Relaxed structures: Fm-3m SnF3(100) on Fm-3m SrS(100)

1 cell of SnF3(100) on 2 of SrS(100), with [01-1] along [001]; the film is strained by −1.9% and −1.9% in the plane and +0.3% along its normal. The learned potential PET-MAD placed the film on the substrate, for up to three pairs of terminations. DFT then relaxed up to 6 Å on each side of the interface, with the rest of the substrate held and the rest of the film rigid, and the same atoms of each slab alone.

The interface (30 F, 12 S, 10 Sn and 12 Sr atoms), relaxed in r2SCAN+rVV10:
64
Lattice="4.2603 4.2603 0 -4.2603 4.2603 0 0 0 50.4" pbc="T T F"
S 0.004 0.003 6.726
S 0.004 4.264 6.726
Sr -2.126 2.133 6.772
Sr -2.126 6.393 6.772
S -2.127 2.134 9.729
S 2.133 2.134 9.729
Sr -4.255 4.264 9.714
Sr 0.005 4.264 9.714
S 0 0 12.736
Sr -2.13 2.13 12.736
Sr 2.13 2.13 12.736
S 0 4.26 12.736
Sr 0 0 15.749
S -2.13 2.13 15.749
S 2.13 2.13 15.749
Sr 0 4.26 15.749
Sr -2.134 6.377 18.748
S 0.008 8.5 18.727
S -0.004 4.249 18.8
Sr 2.138 6.367 18.779
S -2.139 6.38 21.656
Sr 0.009 8.458 21.674
Sr -0.023 4.244 21.87
S 2.154 6.332 21.999
F 0.483 0.512 23.973
F -0.717 4.883 24.284
F 1.993 3.041 24.799
Sn 2.4 5.625 25.049
Sn -2.371 5.395 25.236
F -2.412 3.442 25.798
F 0.136 1.553 26.195
F -1.475 5.7 26.946
F 1.826 5.097 27.189
F -0.461 1.198 29.185
F -2.768 2.784 29.179
F 2.206 3.155 29.175
F -0.091 4.741 29.166
Sn -2.407 5.102 29.178
Sn 1.854 5.1 29.176
F 1.844 5.096 31.16
F -2.396 5.105 31.547
F -0.091 0.481 33.519
F 1.493 2.784 33.532
F -2.054 3.155 33.528
Sn -2.406 5.1 33.53
Sn 1.853 5.102 33.531
F -0.461 5.458 33.539
F -2.416 5.096 35.513
F 1.864 5.105 35.9
F -0.461 1.198 37.892
F -2.768 2.784 37.886
F 2.206 3.155 37.882
F -0.091 4.741 37.873
Sn -2.407 5.102 37.885
Sn 1.854 5.1 37.883
F 1.859 5.082 39.908
F -1.583 5.741 39.939
F 0.25 1.083 41.176
F -2.009 3.373 41.255
Sn -2.082 5.316 41.805
Sn 2.288 5.4 42.028
F 2.125 3.042 42.073
F -0.113 5.302 42.167
F -2.648 4.867 43.577

The strained slab of Fm-3m SnF3(100) alone (30 F and 10 Sn atoms), relaxed in r2SCAN+rVV10:
40
Lattice="4.2603 4.2603 0 -4.2603 4.2603 0 0 0 33.6" pbc="T T F"
F -2.616 4.821 6.728
F -0.145 5.212 8.194
F 2.092 2.965 8.266
Sn 2.226 5.31 8.308
Sn -2.121 5.237 8.518
F -2.071 3.286 9.034
F 0.2 1.004 9.098
F 1.849 5.011 10.416
F -1.654 5.636 10.385
F 2.176 3.072 12.446
F -0.122 4.659 12.437
Sn -2.438 5.019 12.449
Sn 1.824 5.018 12.447
F 1.462 6.962 12.45
F -0.491 1.116 12.456
F 1.813 5.014 14.431
F -2.427 5.023 14.818
F -0.122 0.399 16.79
F 1.462 2.702 16.803
F -2.084 3.072 16.799
Sn -2.436 5.018 16.801
Sn 1.823 5.019 16.802
F -0.491 5.376 16.81
F -2.447 5.014 18.784
F 1.834 5.023 19.172
F -0.122 4.659 21.144
F -0.491 1.116 21.163
F 2.176 3.072 21.153
Sn -2.438 5.019 21.156
Sn 1.824 5.018 21.154
F 1.462 6.962 21.157
F 1.828 5 23.18
F -1.613 5.659 23.21
F 0.219 1.001 24.447
F -2.04 3.291 24.526
Sn -2.112 5.234 25.076
F 2.094 2.96 25.344
Sn 2.258 5.318 25.299
F -0.144 5.22 25.439
F -2.678 4.784 26.848
